Relaxed structures from a DFT study of an O vacancy holding one H in amorphous In-Ga-Zn oxide (In:Ga:Zn = 2:1:2)

They can include metastable forms and reference structures, such as a clean host or a free molecule. Learned potentials proposed many of the starting structures, and made any amorphous part.

A periodic cell (Ga14HIn28O90Zn28, charge +1), relaxed in r2SCAN:
161
Lattice="12.7405 0 0 0 12.7405 0 0 0 12.7405" pbc="T T T"
O 5.92 7.242 0.079
Ga 8.051 11.46 0.08
O 2.138 12.527 0.449
Ga 3.06 1.408 0.559
O 1.294 9.55 0.608
O 11.909 12.014 0.679
In 1.559 4.767 0.835
In 11.026 5.454 0.806
Ga 8.19 2.094 0.871
O 7.611 0.311 1.02
O 12.444 3.706 1.04
O 9.783 7.344 0.969
Zn 4.242 7.7 0.998
O 9.989 1.79 1.205
O 0.234 6.492 1.188
O 2.963 3.163 1.257
In 7.708 6.517 1.295
O 9.399 10.871 1.256
O 3.36 5.951 1.435
In 4.803 4.271 1.488
O 9.109 4.84 1.585
O 6.604 2.6 1.822
In 0.286 10.765 2.036
O 4.014 0.937 2.12
O 7.555 8.498 2.12
In 9.61 9.002 2.197
In 10.273 12.681 2.166
O 6.388 5.31 2.428
O 11.765 9.078 2.449
In 6.136 0.526 2.497
O 5.388 11.311 2.746
O 4.408 8.364 2.788
Zn 0.015 7.392 2.892
Zn 3.545 11.966 2.989
In 12.53 3.286 3.127
O 1.033 1.572 3.213
O 1.63 4.423 3.208
Ga 9.521 4.519 3.322
O 1.998 10.837 3.317
Ga 6.691 3.714 3.414
O 11.308 4.965 3.417
In 6.157 9.383 3.385
O 11.676 11.697 3.424
In 2.827 2.514 3.466
In 2.917 6.067 3.507
O 4.665 3.499 3.586
O 8.461 3.098 3.748
Zn 2.944 9.153 3.707
O 8.813 12.699 3.7
O 1.703 7.687 3.862
O 11.196 1.997 4.218
Zn 12.493 0.494 4.27
O 9.539 9.193 4.322
Zn 11.506 9.509 4.458
O 6.332 1.265 4.578
Zn 8.851 11.01 4.591
O 9.196 5.764 4.705
O 12.008 7.428 4.693
O 3.628 12.515 4.913
O 6.912 10.657 4.961
In 8.519 1.431 5.106
O 6.539 7.902 5.054
O 6.552 4.205 5.239
O 3.695 5.903 5.343
Ga 11.043 6.004 5.286
In 2.034 11.241 5.555
In 5.582 12.225 5.622
O 2.858 2.715 5.742
Zn 0.854 7.96 5.723
O 3.28 9.517 5.71
O 0.227 9.913 5.695
In 5.044 2.72 5.777
In 8.556 7.785 5.754
Zn 11.216 2.807 5.936
In 5.689 6.101 5.919
O 0.503 12.682 5.948
Zn 8.319 4.534 6.076
O 11.847 4.659 6.245
O 10.03 11.336 6.226
O 9.304 2.888 6.498
Zn 6.185 9.281 6.54
Zn 2.891 4.68 6.601
O 10.266 7.083 6.671
O 7.777 0.149 6.848
In 1.722 1.392 6.966
O 7.591 6.115 7.014
In 11.917 11.174 7.083
O 5.095 1.091 7.19
O 4.785 4.391 7.223
Ga 3.257 8.467 7.219
O 12.539 2.36 7.293
O 1.775 7.415 7.324
O 4.977 7.656 7.333
O 8.057 9.321 7.262
O 5.673 10.972 7.337
Ga 8.535 11.168 7.288
O 2.429 12.031 7.612
Ga 12.686 4.274 7.871
Ga 6.686 1.054 8.104
O 1.754 4.595 8.092
O 7.078 2.875 8.229
In 11.106 7.712 8.377
O 11.979 9.521 8.447
Zn 9.014 2.964 8.483
In 4.117 11.261 8.554
Ga 5.693 3.98 8.728
O 12.256 6.046 8.847
Zn 8.242 6.115 8.831
O 3.338 9.382 8.848
O 12.206 12.291 8.796
O 1.764 1.515 9.103
Ga 5.25 7.185 9.096
O 8.831 11.094 9.082
In 11.799 1.512 9.218
Zn 1.362 12.268 9.25
O 9.727 1.37 9.29
In 1.604 6.369 9.265
Zn 8.098 9.271 9.408
O 6.275 5.613 9.508
O 9.313 7.635 9.505
O 12.247 3.55 9.579
O 9.239 4.578 9.562
O 6.977 0.417 9.814
Zn 3.509 1.371 9.949
O 4.751 2.963 9.941
O 3.669 6.659 9.903
O 6.261 8.509 9.85
Ga 8.806 12.684 9.992
Zn 0.021 9.799 10.138
Zn 11.326 5.063 10.378
O 4.018 12.235 10.373
O 1.196 8.066 10.6
Zn 3.124 8.451 10.552
Zn 1.077 2.91 10.74
O 1.158 11.226 10.856
Zn 3.521 4.056 11.182
Zn 5.728 12.604 11.238
O 12.447 1.532 11.347
Ga 8.807 4.295 11.38
O 1.741 4.74 11.38
Zn 5.959 2.58 11.531
Zn 6.184 5.835 11.496
O 2.784 2.106 11.611
In 9.683 7.827 11.611
O 11.387 9.332 11.592
O 8.304 9.391 11.646
O 11.408 6.561 11.661
O 9.32 12.219 11.671
O 7.835 2.828 11.917
O 8.128 5.947 11.879
In 6.224 9.097 11.866
O 10.514 4.043 11.95
Zn 0.445 12.71 12.132
H 5.335 1.2 12.227
O 5.182 4.318 12.188
O 3.999 9.15 12.154
In 2.666 10.748 12.27
Zn 10.712 10.97 12.269
O 6.324 11.127 12.285
In 0.136 8.01 12.44
Zn 11.324 2.411 12.667

A periodic cell (Ga14HIn28O90Zn28, charge +1), relaxed in HSE06:
161
Lattice="12.7405 0 0 0 12.7405 0 0 0 12.7405" pbc="T T T"
O 5.921 7.263 0.071
Ga 8.043 11.427 0.056
O 2.159 12.514 0.439
Ga 3.076 1.399 0.552
O 1.233 9.512 0.64
O 11.918 11.979 0.666
Ga 8.18 2.038 0.847
In 11.02 5.47 0.786
In 1.546 4.756 0.875
O 9.779 7.376 0.947
O 7.598 0.27 1.013
Zn 4.258 7.684 1.019
O 12.416 3.723 1.081
O 9.973 1.751 1.187
O 0.212 6.492 1.181
O 9.389 10.851 1.249
O 2.962 3.153 1.263
In 7.714 6.521 1.294
In 4.785 4.272 1.503
O 3.359 5.945 1.476
O 9.153 4.903 1.627
O 6.632 2.567 1.829
O 4.02 0.932 2.107
O 7.562 8.473 2.145
In 0.247 10.747 2.067
In 10.258 12.658 2.143
In 9.602 8.998 2.206
O 6.401 5.282 2.392
In 6.127 0.52 2.481
O 11.738 9.079 2.502
O 5.4 11.317 2.749
O 4.424 8.413 2.776
Zn 0.009 7.396 2.891
Zn 3.55 11.962 2.982
O 1.038 1.6 3.227
In 12.528 3.297 3.152
O 1.629 4.423 3.207
O 1.988 10.838 3.298
Ga 6.706 3.705 3.395
Ga 9.542 4.543 3.353
In 6.17 9.391 3.376
O 11.672 11.746 3.391
In 2.828 2.513 3.457
O 11.324 4.961 3.505
In 2.896 6.054 3.529
O 4.668 3.469 3.572
Zn 2.942 9.157 3.693
O 8.848 12.704 3.71
O 8.473 3.128 3.766
O 1.71 7.684 3.84
O 11.213 2.032 4.248
Zn 12.482 0.516 4.269
O 9.515 9.179 4.323
Zn 11.472 9.429 4.516
O 6.349 1.254 4.559
Zn 8.864 11.015 4.6
O 9.2 5.778 4.734
O 12.034 7.41 4.713
O 6.918 10.653 4.939
O 3.639 12.491 4.903
In 8.52 1.436 5.086
O 6.539 7.891 5.057
O 6.535 4.208 5.215
O 3.71 5.872 5.333
Ga 11.046 6.009 5.317
In 2.028 11.255 5.534
In 5.593 12.224 5.587
O 2.868 2.694 5.747
Zn 0.884 8 5.702
O 3.241 9.52 5.697
O 0.216 9.932 5.691
In 5.054 2.714 5.757
In 8.543 7.777 5.758
In 5.69 6.099 5.917
O 0.506 12.687 5.937
Zn 11.199 2.827 5.969
Zn 8.3 4.522 6.061
O 10.053 11.298 6.237
O 11.799 4.674 6.319
O 9.278 2.872 6.5
Zn 6.197 9.289 6.522
Zn 2.912 4.641 6.606
O 10.271 7.141 6.663
O 7.808 0.14 6.838
In 1.705 1.386 6.963
O 7.584 6.104 7.019
In 11.932 11.176 7.091
O 5.133 1.096 7.15
O 4.804 4.375 7.213
Ga 3.276 8.496 7.214
O 12.546 2.368 7.308
O 1.79 7.459 7.306
O 4.974 7.655 7.323
O 8.051 9.326 7.259
O 5.65 10.976 7.288
Ga 8.556 11.163 7.291
O 2.418 12.037 7.588
Ga 12.695 4.276 7.896
Ga 6.709 1.048 8.081
O 1.748 4.646 8.083
O 7.08 2.87 8.249
In 11.087 7.723 8.385
O 11.974 9.519 8.447
Zn 9.014 2.943 8.496
In 4.114 11.289 8.502
Ga 5.698 3.98 8.725
Zn 8.234 6.102 8.84
O 3.358 9.412 8.832
O 12.233 12.299 8.788
O 12.255 6.077 8.862
O 1.76 1.518 9.089
Ga 5.24 7.184 9.084
O 8.842 11.088 9.08
In 11.833 1.514 9.228
In 1.595 6.442 9.192
O 9.766 1.363 9.298
Zn 1.388 12.273 9.258
Zn 8.088 9.27 9.402
O 6.256 5.618 9.513
O 9.306 7.631 9.513
O 12.258 3.554 9.593
O 9.231 4.569 9.576
O 7.01 0.415 9.787
O 6.246 8.504 9.847
Zn 3.514 1.412 9.923
O 3.643 6.687 9.867
O 4.75 2.999 9.95
Ga 8.827 12.681 9.982
Zn 0.019 9.804 10.136
O 4.062 12.303 10.266
Zn 11.318 5.065 10.374
Zn 3.124 8.476 10.528
O 1.195 8.074 10.596
Zn 1.069 2.92 10.793
O 1.181 11.214 10.861
Zn 3.514 4.048 11.224
Zn 5.739 12.584 11.187
O 12.452 1.533 11.365
Ga 8.807 4.288 11.391
Zn 5.954 2.593 11.537
O 1.737 4.71 11.47
Zn 6.18 5.832 11.508
O 2.795 2.093 11.613
In 9.676 7.845 11.609
O 11.384 9.319 11.582
O 8.281 9.384 11.648
O 11.386 6.564 11.657
O 9.311 12.196 11.661
In 6.198 9.098 11.845
O 7.836 2.823 11.921
O 8.117 5.927 11.902
O 10.512 4.049 11.961
Zn 0.455 12.706 12.144
H 5.347 1.186 12.216
O 5.178 4.322 12.216
O 3.967 9.16 12.153
In 2.598 10.694 12.339
Zn 10.708 10.958 12.268
O 6.316 11.112 12.256
In 0.122 7.985 12.414
Zn 11.321 2.421 12.686

A periodic cell (Ga14In28O91Zn28), relaxed in r2SCAN:
161
Lattice="12.7405 0 0 0 12.7405 0 0 0 12.7405" pbc="T T T"
O 5.935 7.269 0.084
Ga 8.115 11.7 0.217
Ga 3.27 1.464 0.335
O 2.25 12.604 0.359
O 1.309 9.578 0.61
In 1.621 4.788 0.707
O 11.938 12.037 0.662
O 12.572 3.647 0.842
In 11.062 5.359 0.814
Zn 4.204 7.761 0.929
O 3.054 3.235 1.032
Ga 8.308 2.518 1.098
O 0.294 6.47 1.123
O 9.766 7.17 1.056
O 7.824 0.538 1.181
O 10.112 1.917 1.281
In 7.695 6.475 1.276
O 9.416 10.915 1.322
In 4.833 4.398 1.41
O 3.354 6.04 1.414
O 8.918 4.49 1.496
In 5.88 0.639 1.907
O 6.497 2.735 1.879
O 7.593 8.525 2.021
In 0.224 10.755 2.033
In 10.214 0.059 2.233
O 3.824 1.068 2.241
In 9.644 8.973 2.156
O 11.783 9.003 2.45
O 6.394 5.424 2.504
O 4.455 8.625 2.62
Zn 0.104 7.296 2.846
In 12.527 3.222 2.926
O 5.351 11.584 2.947
O 11.242 4.902 2.978
Zn 3.349 12.115 3.024
O 1.591 4.383 3.108
O 1.044 1.563 3.248
Ga 9.5 4.393 3.262
In 6.229 9.385 3.314
O 1.951 10.808 3.301
In 2.834 2.561 3.442
O 11.626 11.721 3.391
Ga 6.523 3.788 3.496
O 4.477 3.876 3.475
In 2.992 5.879 3.517
Zn 2.94 9.112 3.638
O 8.326 3.089 3.799
O 1.794 7.577 3.805
O 8.891 0.006 3.877
O 11.197 2.079 4.124
Zn 12.448 0.517 4.231
O 9.567 9.125 4.299
Zn 11.522 9.286 4.486
Zn 8.996 10.999 4.597
O 9.288 5.66 4.66
O 12.11 7.278 4.653
O 7.043 10.573 4.84
O 6.171 1.363 4.925
O 6.51 7.883 5.014
O 3.478 12.536 4.988
In 5.537 12.079 5.143
In 8.325 1.433 5.217
O 6.428 4.191 5.314
O 3.638 5.981 5.426
Ga 10.996 6.053 5.376
In 1.943 11.159 5.533
Zn 0.986 7.864 5.677
O 3.185 9.43 5.657
O 0.184 9.806 5.704
O 2.888 2.708 5.76
In 8.501 7.849 5.773
Zn 11.177 2.799 5.87
In 5.655 6.104 5.944
O 0.399 12.625 5.898
Zn 8.275 4.506 6.001
In 5.002 2.601 6.158
O 11.797 4.661 6.225
O 9.988 11.258 6.308
O 9.281 2.885 6.484
Zn 6.127 9.289 6.496
Zn 2.877 4.696 6.629
O 10.277 7.234 6.631
In 1.669 1.316 6.874
O 7.728 0.15 6.999
O 7.628 6.122 6.952
O 5.545 11.037 7.006
In 11.902 11.136 7.081
O 12.499 2.35 7.229
Ga 3.25 8.476 7.236
O 4.738 4.403 7.339
O 5.003 7.689 7.326
O 7.962 9.33 7.295
Ga 8.471 11.167 7.337
O 1.78 7.406 7.384
O 2.266 11.943 7.564
O 4.789 1.049 7.791
Ga 12.671 4.25 7.835
O 6.978 2.809 8.085
O 1.726 4.574 8.091
Ga 6.577 0.962 8.241
Zn 8.925 2.902 8.436
In 11.147 7.701 8.395
In 4.11 11.435 8.353
O 11.95 9.53 8.489
Ga 5.749 4.016 8.796
O 12.255 6.019 8.844
Zn 8.266 6.112 8.784
O 3.442 9.483 8.78
O 12.175 12.277 8.778
O 1.771 1.491 8.984
Ga 5.274 7.271 9.102
O 8.758 11.093 9.136
In 11.752 1.489 9.164
O 9.681 1.366 9.307
Zn 1.344 12.288 9.269
In 1.634 6.302 9.359
O 12.23 3.52 9.536
O 9.138 4.511 9.516
O 6.323 5.686 9.465
O 9.347 7.592 9.487
Zn 8.133 9.245 9.48
Zn 3.623 1.416 9.701
O 3.7 6.749 9.888
O 6.278 8.555 9.911
O 6.956 0.442 9.978
O 4.881 2.989 10.021
Ga 8.781 12.686 10.044
Zn -0.001 9.818 10.168
O 3.988 12.197 10.284
Zn 11.395 5.04 10.399
Zn 3.144 8.567 10.463
Zn 1.107 2.863 10.593
O 1.222 8.096 10.589
O 1.129 11.234 10.858
Zn 3.545 4.024 11.171
O 1.775 4.832 11.216
O 12.438 1.494 11.261
Ga 8.796 4.287 11.344
Zn 5.613 12.462 11.27
O 2.752 2.144 11.386
Zn 6.209 5.933 11.44
In 9.699 7.734 11.628
O 8.366 9.298 11.619
O 11.381 9.303 11.647
Zn 5.992 2.607 11.659
O 11.438 6.537 11.676
O 9.366 12.235 11.702
O 10.514 4.041 11.909
O 8.16 5.963 11.86
In 6.304 9.146 11.949
O 7.855 2.87 12.019
O 5.218 4.438 12.139
O 4.038 9.213 12.108
Zn 0.498 0.019 12.158
In 2.669 10.784 12.237
Zn 10.729 10.964 12.306
In 0.182 8.017 12.436
O 6.423 11.173 12.486
O 5.118 1.121 12.601
Zn 11.341 2.369 12.578

A periodic cell (Ga14HIn28O90Zn28, charge -1), relaxed in r2SCAN:
161
Lattice="12.7405 0 0 0 12.7405 0 0 0 12.7405" pbc="T T T"
O 6.058 7.413 0.076
Ga 7.805 11.431 0.204
O 4.327 12.469 0.206
Ga 2.985 1.282 0.434
O 11.636 11.852 0.541
In 1.653 4.812 0.703
O 1.354 9.634 0.658
O 1.694 12.657 0.683
O 3.108 3.233 0.798
In 11.082 5.39 0.842
O 12.587 3.641 0.924
Zn 4.276 7.807 0.861
O 9.787 7.18 1.043
Ga 8.268 2.626 1.13
O 0.395 6.507 1.125
O 7.587 0.26 1.18
O 9.959 1.812 1.202
O 3.445 6.048 1.32
In 7.753 6.438 1.307
O 9.221 10.756 1.338
In 4.858 4.331 1.36
O 9.044 4.422 1.609
O 6.447 2.643 1.81
In 5.685 0.51 1.86
In 0.152 10.807 1.943
In 10.009 12.65 2.029
O 7.627 8.366 2.24
In 9.645 8.912 2.242
O 3.675 1.16 2.315
O 6.416 5.357 2.436
O 11.778 9.015 2.516
O 4.412 8.441 2.717
Zn 0.031 7.214 2.893
In 12.625 3.514 3.044
O 11.355 5.214 2.953
O 5.148 11.527 3.037
O 1.772 4.465 3.051
Zn 3.206 12.172 3.082
O 1.844 10.834 3.339
O 11.586 11.863 3.256
O 4.531 3.863 3.436
Ga 9.727 4.146 3.376
In 3.142 6.063 3.417
In 6.187 9.29 3.383
Ga 6.512 3.76 3.483
In 2.864 2.628 3.634
Zn 2.864 9.172 3.573
O 0.945 1.836 3.676
O 8.23 3.027 3.761
O 1.768 7.597 3.785
O 8.952 0.008 3.883
O 10.925 2.73 4.007
Zn 12.482 0.473 4.15
O 9.588 9.134 4.388
Zn 11.547 9.262 4.54
Zn 8.969 11.008 4.619
O 9.389 5.484 4.71
O 12.131 7.307 4.746
O 7.009 10.596 4.812
O 6.104 1.355 4.945
O 3.35 12.618 5.041
O 6.525 7.894 5.081
In 5.441 12.089 5.133
In 8.254 1.416 5.179
O 6.418 4.207 5.319
O 3.683 6.013 5.364
Ga 11.012 6.059 5.424
In 1.882 11.153 5.57
Zn 1.05 7.869 5.679
O 3.142 9.434 5.659
O 2.921 2.777 5.83
In 8.519 7.888 5.848
O 0.167 9.82 5.773
Zn 11.142 2.869 5.901
O 0.308 12.644 5.89
Zn 8.266 4.49 5.997
In 5.67 6.125 5.996
In 5.047 2.671 6.22
O 11.893 4.701 6.253
O 9.997 11.292 6.329
O 9.238 2.836 6.492
Zn 6.138 9.327 6.518
Zn 2.879 4.801 6.611
O 10.278 7.214 6.696
In 1.632 1.321 6.832
O 7.651 6.133 6.947
O 7.705 0.162 7.013
O 5.484 11.055 6.965
O 12.45 2.348 7.219
In 11.895 11.159 7.153
Ga 3.269 8.502 7.254
O 7.963 9.381 7.328
O 4.744 4.52 7.353
O 1.842 7.377 7.381
O 5.027 7.739 7.368
Ga 8.499 11.216 7.374
O 2.191 11.958 7.577
O 4.761 1.088 7.743
Ga 12.721 4.259 7.862
O 6.892 2.832 8.094
O 1.776 4.584 8.098
Ga 6.531 0.96 8.237
In 4.062 11.446 8.317
Zn 8.855 2.861 8.426
In 11.219 7.703 8.432
O 11.991 9.548 8.544
Ga 5.719 4.121 8.827
Zn 8.293 6.117 8.774
O 3.435 9.507 8.797
O 12.196 12.307 8.848
O 1.761 1.548 8.947
O 12.336 6.031 8.891
In 11.685 1.508 9.183
Ga 5.292 7.384 9.167
O 8.818 11.12 9.16
O 9.617 1.363 9.37
In 1.726 6.306 9.389
Zn 1.381 12.357 9.35
O 12.262 3.51 9.535
O 9.067 4.473 9.473
O 6.34 5.774 9.482
O 9.39 7.574 9.477
Zn 8.197 9.259 9.511
Zn 3.631 1.476 9.583
O 6.879 0.392 9.958
O 4.818 3.057 9.993
O 3.728 6.852 9.951
O 6.321 8.648 9.977
Ga 8.703 12.686 10.118
Zn 0.087 9.847 10.216
O 3.987 12.309 10.151
Zn 11.645 5.038 10.513
Zn 3.145 8.683 10.547
Zn 1.129 2.764 10.611
O 1.257 8.097 10.607
O 1.231 11.265 10.929
O 1.77 4.735 11.218
Zn 5.442 0.004 11.316
O 12.366 1.504 11.28
Ga 8.881 4.305 11.302
O 2.747 1.902 11.404
Zn 3.527 3.839 11.363
Zn 6.093 2.748 11.536
Zn 6.257 6.05 11.464
In 9.759 7.668 11.616
O 8.525 9.303 11.581
O 11.439 9.252 11.611
O 11.529 6.529 11.73
O 9.119 12.155 11.788
O 10.584 4.066 11.912
O 8.225 5.954 11.883
O 7.926 2.931 12.02
In 6.362 9.371 11.998
O 5.289 4.505 12.096
Zn 0.214 12.63 12.111
O 4.032 9.299 12.176
Zn 10.399 10.741 12.204
H 5.575 1.453 12.267
In 0.258 8.06 12.472
In 2.758 11.002 12.479
Zn 11.316 2.383 12.659

A periodic cell (Ga14HIn28O90Zn28, charge -1), relaxed in HSE06:
161
Lattice="12.7405 0 0 0 12.7405 0 0 0 12.7405" pbc="T T T"
O 6.035 7.404 0.074
Ga 7.836 11.309 0.173
O 4.329 12.432 0.171
Ga 3.01 1.272 0.419
O 11.66 11.867 0.542
In 1.653 4.812 0.692
O 1.309 9.642 0.66
O 1.722 12.663 0.674
O 3.097 3.236 0.808
In 11.084 5.403 0.841
O 12.586 3.657 0.921
Zn 4.267 7.8 0.882
Ga 8.311 2.706 1.13
O 0.417 6.512 1.109
O 9.764 7.175 1.051
O 7.593 0.073 1.214
O 9.934 1.788 1.191
In 7.729 6.455 1.302
O 9.277 10.694 1.312
In 4.84 4.321 1.384
O 3.445 6.036 1.357
O 9.082 4.434 1.64
In 5.709 0.466 1.804
O 6.53 2.583 1.825
In 0.105 10.787 1.957
In 9.937 12.632 2.02
O 3.714 1.15 2.276
O 7.619 8.352 2.258
In 9.638 8.883 2.267
O 6.435 5.309 2.402
O 11.759 8.994 2.543
O 4.405 8.481 2.716
O 11.396 5.253 2.932
Zn 12.726 7.172 2.911
In 12.638 3.523 3.024
O 5.154 11.524 3.016
Zn 3.217 12.163 3.048
O 1.784 4.444 3.064
O 11.553 11.884 3.226
O 1.823 10.846 3.32
O 4.563 3.772 3.422
Ga 9.761 4.187 3.405
In 3.083 6.065 3.426
In 6.184 9.287 3.381
Ga 6.528 3.727 3.477
O 0.95 1.827 3.595
In 2.867 2.595 3.605
Zn 2.832 9.176 3.557
O 8.259 3.08 3.833
O 1.742 7.597 3.77
O 8.963 0.023 3.911
O 10.959 2.795 4.02
Zn 12.494 0.468 4.115
O 9.568 9.126 4.4
Zn 11.529 9.245 4.563
Zn 8.962 11.013 4.638
O 9.425 5.512 4.733
O 12.137 7.313 4.797
O 7 10.594 4.788
O 6.125 1.352 4.968
O 3.363 12.601 4.999
O 6.522 7.891 5.084
In 5.447 12.096 5.089
In 8.258 1.423 5.194
O 6.396 4.214 5.309
O 3.695 5.969 5.337
Ga 11.012 6.094 5.5
In 1.879 11.183 5.548
Zn 1.065 7.935 5.682
O 3.053 9.413 5.659
O 2.908 2.75 5.812
O 0.152 9.867 5.766
Zn 11.131 2.901 5.924
In 8.504 7.897 5.865
O 0.317 12.673 5.868
Zn 8.255 4.481 5.96
In 5.666 6.123 5.987
In 5.033 2.668 6.191
O 11.862 4.722 6.316
O 10.005 11.277 6.346
O 9.235 2.832 6.505
Zn 6.136 9.335 6.506
Zn 2.886 4.768 6.605
O 10.258 7.257 6.737
In 1.605 1.336 6.846
O 7.644 6.133 6.938
O 5.427 11.049 6.898
O 7.712 0.153 7.026
O 12.448 2.361 7.236
In 11.902 11.173 7.153
O 4.748 4.497 7.345
Ga 3.264 8.518 7.264
O 7.945 9.396 7.323
O 1.84 7.399 7.39
O 5.01 7.735 7.355
Ga 8.511 11.217 7.389
O 2.194 11.99 7.55
O 4.787 1.124 7.719
Ga 12.72 4.264 7.89
O 6.922 2.839 8.124
O 1.765 4.616 8.092
Ga 6.545 0.977 8.234
In 4.057 11.468 8.274
Zn 8.875 2.86 8.447
In 11.206 7.726 8.469
O 11.995 9.558 8.542
Ga 5.727 4.109 8.817
Zn 8.294 6.117 8.766
O 3.438 9.539 8.784
O 12.225 12.333 8.82
O 1.77 1.568 8.946
O 12.332 6.061 8.917
Ga 5.285 7.367 9.147
In 11.697 1.513 9.201
O 8.815 11.114 9.168
Zn 1.406 12.37 9.347
O 9.638 1.353 9.385
In 1.718 6.337 9.36
O 12.259 3.516 9.549
O 9.083 4.488 9.48
O 6.326 5.768 9.481
O 9.382 7.578 9.496
Zn 8.18 9.262 9.533
Zn 3.646 1.503 9.563
O 3.711 6.867 9.922
O 6.892 0.395 9.95
O 4.841 3.065 10.005
O 6.293 8.637 9.966
O 4.005 12.343 10.082
Ga 8.706 12.681 10.124
Zn 0.098 9.847 10.217
Zn 11.641 5.051 10.523
Zn 3.137 8.695 10.525
Zn 1.139 2.771 10.627
O 1.252 8.097 10.612
O 1.252 11.268 10.922
O 1.78 4.729 11.232
O 12.376 1.51 11.287
Ga 8.887 4.328 11.301
Zn 5.442 12.701 11.286
O 2.771 1.907 11.405
Zn 3.537 3.834 11.376
Zn 6.246 6.025 11.471
Zn 6.101 2.737 11.557
In 9.746 7.682 11.634
O 11.442 9.243 11.605
O 8.484 9.278 11.595
O 11.502 6.54 11.749
O 9.12 12.113 11.778
O 10.579 4.078 11.927
O 8.212 5.957 11.899
O 7.934 2.965 12.029
In 6.305 9.347 11.975
O 5.288 4.486 12.132
Zn 0.24 12.639 12.12
O 3.989 9.288 12.179
Zn 10.453 10.756 12.216
H 5.613 1.415 12.29
In 0.255 8.056 12.466
In 2.732 10.984 12.508
Zn 11.312 2.388 12.667

A periodic cell (Ga14HIn28O90Zn28, charge +1), relaxed in r2SCAN:
161
Lattice="12.7405 0 0 0 12.7405 0 0 0 12.7405" pbc="T T T"
O 6.011 7.321 0.041
Ga 8.055 11.726 0.298
O 2.32 12.633 0.379
Ga 3.623 1.203 0.595
O 12.676 3.611 0.647
In 1.726 4.712 0.616
O 1.278 9.627 0.597
In 11.176 5.444 0.68
O 11.928 12.089 0.719
H 5.114 0.296 0.77
O 3.132 3.012 0.893
Ga 8.259 2.425 1.031
O 0.366 6.498 0.974
O 9.749 7.167 1.034
Zn 4.273 7.675 0.951
O 10.118 1.902 1.223
O 7.792 0.541 1.325
In 7.668 6.586 1.259
In 4.833 4.246 1.401
O 3.397 5.93 1.354
O 9.394 10.916 1.361
O 8.658 4.249 1.804
O 6.401 2.728 1.89
O 7.61 8.573 2.113
In 0.216 10.766 2.058
In 10.181 0.069 2.249
In 9.655 8.965 2.19
O 6.291 5.517 2.358
In 6.012 0.656 2.506
O 11.783 9.004 2.471
O 3.848 1.079 2.582
In 12.559 3.223 2.706
O 11.276 4.88 2.682
Zn 0.117 7.257 2.733
O 4.499 8.525 2.672
O 1.574 4.383 2.939
Ga 7.133 4.023 3.118
O 0.917 1.526 3.198
Zn 3.324 12.107 3.244
Ga 9.843 3.878 3.343
O 5.276 11.498 3.253
In 2.668 2.566 3.448
In 6.22 9.42 3.403
O 1.919 10.804 3.374
O 11.602 11.764 3.421
O 4.278 3.912 3.532
In 3.011 5.859 3.459
Zn 2.943 9.112 3.562
O 1.801 7.559 3.694
O 8.393 2.791 3.84
O 8.863 12.69 3.9
O 11.101 2.419 4.031
Zn 12.485 0.48 4.263
O 9.6 9.106 4.354
Zn 11.551 9.163 4.506
O 9.533 5.272 4.64
O 12.145 7.176 4.571
Zn 9.001 10.96 4.641
O 6.11 1.247 4.787
O 6.631 4.368 4.932
O 6.597 7.9 5.011
O 7.061 10.57 5.006
O 3.366 12.539 5.248
In 8.29 1.307 5.326
In 5.036 2.985 5.345
O 3.638 6.021 5.385
Ga 11.074 5.961 5.384
In 5.451 12.012 5.421
Zn 1.032 7.791 5.561
O 3.142 9.362 5.616
In 1.893 11.058 5.645
O 2.889 2.713 5.74
In 5.715 6.135 5.784
In 8.555 7.867 5.833
O 0.143 9.747 5.756
Zn 11.247 2.745 5.919
O 0.391 12.6 5.95
Zn 8.365 4.426 5.957
O 11.951 4.587 6.199
O 9.935 11.403 6.36
O 9.329 2.769 6.544
Zn 2.933 4.694 6.619
O 10.342 7.183 6.589
Zn 6.172 9.241 6.555
In 1.867 1.204 6.913
O 7.701 6.059 6.872
O 7.506 0.074 7.006
O 4.909 4.377 6.996
O 5.404 10.863 7.148
In 11.858 11.151 7.082
Ga 3.286 8.387 7.161
O 12.622 2.246 7.255
O 1.788 7.339 7.275
O 5.034 7.608 7.269
O 8.009 9.303 7.358
Ga 8.427 11.165 7.377
O 2.208 11.897 7.73
Ga 0.001 4.182 7.816
O 6.963 2.709 8.135
O 1.79 4.554 8.109
O 4.668 0.667 8.273
Ga 6.468 0.906 8.352
In 11.147 7.701 8.39
Zn 8.907 2.849 8.473
O 11.832 9.568 8.498
Ga 5.781 4.058 8.555
In 4.041 11.28 8.594
Zn 8.29 6.088 8.726
O 12.231 5.992 8.774
O 3.444 9.251 8.78
O 12.15 12.207 8.888
Ga 5.28 7.251 9.054
In 11.731 1.457 9.179
O 1.884 1.558 9.21
In 1.566 6.379 9.198
O 8.727 11.113 9.173
O 9.673 1.334 9.374
O 6.369 5.686 9.368
Zn 1.357 12.37 9.419
O 12.146 3.514 9.481
O 9.163 4.49 9.524
O 9.34 7.564 9.457
Zn 8.122 9.236 9.504
Zn 3.75 1.619 9.735
O 4.68 3.368 9.807
O 3.733 6.561 9.854
O 6.242 8.538 9.882
O 6.93 0.441 10.089
Zn 12.303 10.321 10.149
Ga 8.73 12.679 10.129
Zn 11.238 5.04 10.287
Zn 1.09 2.971 10.499
Zn 3.176 8.458 10.528
O 1.317 7.921 10.588
O 3.992 11.5 10.651
Zn 3.734 4.769 10.822
O 1.013 11.303 10.958
O 12.562 1.543 11.242
O 1.857 4.609 11.188
Ga 8.752 4.247 11.346
Zn 6.311 5.989 11.395
Zn 5.515 12.475 11.352
Zn 5.858 2.774 11.467
O 4.477 1.424 11.591
O 11.407 6.571 11.557
In 9.665 7.749 11.608
O 8.308 9.275 11.584
O 11.322 9.373 11.642
O 9.323 12.267 11.793
O 10.461 4.045 11.949
O 8.204 5.933 11.885
In 6.211 9.207 11.892
O 7.736 2.858 11.983
O 5.229 4.557 12.104
O 3.992 9.044 12.194
In 2.693 10.763 12.193
Zn 0.541 0.084 12.28
In 0.201 8.094 12.313
Zn 10.683 10.998 12.422
Zn 11.355 2.367 12.523
O 6.413 11.18 12.51
